Relaxed structures: RuAl(110) on TiN(001) (rock salt structure)

The metal film is strained to fit the substrate, and the learned potential PET-MAD placed it. DFT then relaxed the substrate's upper half and the film's two nearest planes, with the rest of the film rigid.

The substrate's slab alone (40 N and 40 Ti atoms), relaxed in r2SCAN+rVV10:
80
Lattice="2.9876 2.9876 0 -14.9382 14.9382 0 0 0 26.1215" pbc="T T F"
N 0 2.987 5.5
N 2.987 2.987 5.5
N -5.976 5.975 5.5
N -2.988 5.975 5.5
N 0 5.975 5.5
N -5.976 8.963 5.5
N -8.963 11.95 5.5
N -5.976 11.95 5.5
N -11.951 14.938 5.5
N -8.963 14.938 5.5
Ti 1.494 1.493 5.66
Ti -1.494 4.481 5.66
Ti 1.493 4.481 5.66
Ti -4.482 7.469 5.66
Ti -1.494 7.469 5.66
Ti -7.469 10.456 5.66
Ti -4.482 10.456 5.66
Ti -10.457 13.444 5.66
Ti -7.469 13.444 5.66
Ti -10.457 16.431 5.66
Ti 0 0 7.657
N -1.494 1.494 7.657
N 1.494 1.494 7.657
Ti -2.988 2.988 7.657
Ti 0 2.988 7.657
N -4.481 4.481 7.657
N -1.494 4.481 7.657
Ti -5.975 5.975 7.657
Ti -2.988 5.975 7.657
N -7.469 7.469 7.657
N -4.481 7.469 7.657
Ti -8.963 8.963 7.657
Ti -5.975 8.963 7.657
N -10.457 10.457 7.657
N -7.469 10.457 7.657
Ti -11.95 11.95 7.657
Ti -8.963 11.95 7.657
N -13.444 13.444 7.657
N -10.457 13.444 7.657
Ti -11.95 14.938 7.657
N 0 0 9.789
Ti -1.493 1.494 9.769
Ti 1.494 1.494 9.769
N -2.987 2.988 9.789
N 0 2.988 9.789
Ti -4.481 4.482 9.769
Ti -1.493 4.482 9.769
N -5.975 5.976 9.789
N -2.987 5.975 9.789
Ti -7.469 7.469 9.769
Ti -4.481 7.469 9.769
N -8.963 8.963 9.789
N -5.975 8.963 9.789
Ti -10.456 10.457 9.769
Ti -7.469 10.457 9.769
N -11.95 11.951 9.789
N -8.963 11.951 9.789
Ti -13.444 13.445 9.769
Ti -10.456 13.445 9.769
N -11.95 14.938 9.789
Ti 0.001 0 11.785
Ti -2.987 2.988 11.785
Ti 0.001 2.988 11.785
Ti -5.975 5.975 11.785
Ti -2.987 5.976 11.785
Ti -8.962 8.963 11.785
Ti -5.975 8.963 11.785
Ti -11.95 11.951 11.785
Ti -8.962 11.951 11.785
Ti -11.95 14.938 11.785
N -1.493 1.494 11.941
N 1.494 1.494 11.941
N -4.481 4.482 11.941
N -1.493 4.482 11.941
N -7.469 7.469 11.941
N -4.481 7.469 11.941
N -10.456 10.457 11.941
N -7.469 10.457 11.941
N -13.444 13.445 11.941
N -10.456 13.445 11.941

The strained film alone (28 Al and 28 Ru atoms), relaxed in r2SCAN+rVV10:
56
Lattice="2.9876 2.9876 0 -14.9382 14.9382 0 0 0 26.1215" pbc="T T F"
Al 0.034 0.228 14.28
Al -2.1 2.362 14.28
Ru 0.461 2.789 14.266
Al -4.234 4.496 14.28
Ru -1.673 4.923 14.266
Al -6.368 6.631 14.28
Ru -3.807 7.057 14.266
Al -8.502 8.765 14.28
Ru -5.941 9.191 14.266
Al -10.636 10.899 14.28
Ru -8.075 11.325 14.266
Al -12.77 13.033 14.28
Ru -10.209 13.459 14.266
Ru -12.343 15.593 14.266
Al 1.527 1.722 16.347
Al -0.607 3.856 16.347
Al -2.741 5.99 16.347
Al -4.875 8.124 16.347
Al -7.009 10.258 16.347
Al -9.143 12.392 16.347
Al -11.277 14.526 16.347
Ru -1.034 1.295 16.354
Ru -3.168 3.429 16.354
Ru -5.302 5.563 16.354
Ru -7.436 7.697 16.354
Ru -9.57 9.831 16.354
Ru -11.704 11.965 16.354
Ru -13.838 14.099 16.354
Al 0.033 0.228 18.424
Al -2.101 2.362 18.424
Ru 0.46 2.788 18.424
Al -4.235 4.496 18.424
Ru -1.674 4.922 18.424
Al -6.369 6.63 18.424
Ru -3.808 7.056 18.424
Al -8.503 8.764 18.424
Ru -5.942 9.19 18.424
Al -10.637 10.898 18.424
Ru -8.076 11.324 18.424
Al -12.771 13.032 18.424
Ru -10.21 13.458 18.424
Ru -12.344 15.592 18.424
Ru -1.034 1.294 20.529
Al 1.527 1.721 20.529
Ru -3.168 3.429 20.529
Al -0.607 3.855 20.529
Ru -5.302 5.563 20.529
Al -2.741 5.989 20.529
Ru -7.436 7.697 20.529
Al -4.875 8.123 20.529
Ru -9.57 9.831 20.529
Al -7.009 10.257 20.529
Ru -11.704 11.965 20.529
Al -9.143 12.391 20.529
Ru -13.838 14.099 20.529
Al -11.277 14.525 20.529
